Relaxed surfaces of CaV4O11 (Cmcm)

Miller indices refer to the conventional cell with roughly a = 3.6 Å, b = 10.0 Å, c = 25.3 Å. A slab's termination, or an adsorbate's site, needn't be the most stable one. Unless it was free, the lattice is the bulk crystal's, which may come from another functional.

A (010) slab (6 Ca, 66 O and 24 V atoms), relaxed in r2SCAN:
96
Lattice="3.6004 0 0 0 25.3005 0 0 0 32.5961" pbc="T T F"
O 0 2.319 7.525
O 0 10.331 7.525
V 0 2.407 9.092
V 0 10.243 9.092
O 1.8 2.771 9.612
O 1.8 9.88 9.612
O 0 0.816 9.75
O 1.8 6.325 9.712
O 0 11.834 9.75
O 0 4.315 9.766
O 0 8.336 9.766
V 1.8 4.63 10.251
V 1.8 8.02 10.251
O 1.8 17.282 10.737
O 1.8 20.669 10.737
Ca 1.8 0.148 10.95
Ca 1.8 12.502 10.95
O 1.8 4.633 11.823
O 1.8 8.017 11.823
O 0 13.755 11.885
O 0 24.196 11.885
V 1.8 17.285 12.301
V 1.8 20.666 12.301
O 1.8 1.635 12.672
O 1.8 11.016 12.672
O 0 16.893 12.74
O 0 21.058 12.74
O 1.8 18.975 12.855
O 1.8 15.432 12.986
O 1.8 22.519 12.986
V 0 14.907 13.106
V 0 23.044 13.106
V 1.8 2.327 14.145
V 1.8 10.324 14.145
O 0 2.853 14.288
O 0 9.797 14.288
O 0 14.152 14.543
O 0 23.798 14.543
O 0 6.325 14.7
O 1.8 4.251 14.757
O 1.8 8.399 14.757
V 0 4.619 15.18
V 0 8.031 15.18
O 1.8 1.113 15.291
O 1.8 11.537 15.291
O 0 17.19 15.848
O 0 20.761 15.848
Ca 0 0 16.298
Ca 0 12.65 16.298
O 0 4.539 16.748
O 0 8.111 16.748
O 1.8 13.764 17.305
O 1.8 24.187 17.305
V 0 17.269 17.416
V 0 20.681 17.416
O 1.8 16.901 17.839
O 1.8 21.049 17.839
O 0 18.975 17.896
O 0 1.502 18.053
O 0 11.148 18.053
O 0 15.503 18.308
O 0 22.448 18.308
V 1.8 14.977 18.451
V 1.8 22.974 18.451
V 0 2.257 19.49
V 0 10.393 19.49
O 1.8 2.782 19.61
O 1.8 9.869 19.61
O 1.8 6.325 19.741
O 0 4.242 19.856
O 0 8.408 19.856
O 1.8 14.285 19.924
O 1.8 23.666 19.924
V 1.8 4.635 20.295
V 1.8 8.015 20.295
O 0 1.105 20.711
O 0 11.546 20.711
O 1.8 17.283 20.773
O 1.8 20.668 20.773
Ca 1.8 12.798 21.646
Ca 1.8 25.153 21.646
O 1.8 4.632 21.859
O 1.8 8.019 21.859
V 1.8 17.28 22.345
V 1.8 20.671 22.345
O 0 13.467 22.846
O 0 16.965 22.83
O 0 20.986 22.83
O 0 24.484 22.846
O 1.8 18.975 22.884
O 1.8 15.421 22.984
O 1.8 22.53 22.984
V 0 15.058 23.505
V 0 22.893 23.505
O 0 14.969 25.071
O 0 22.981 25.071
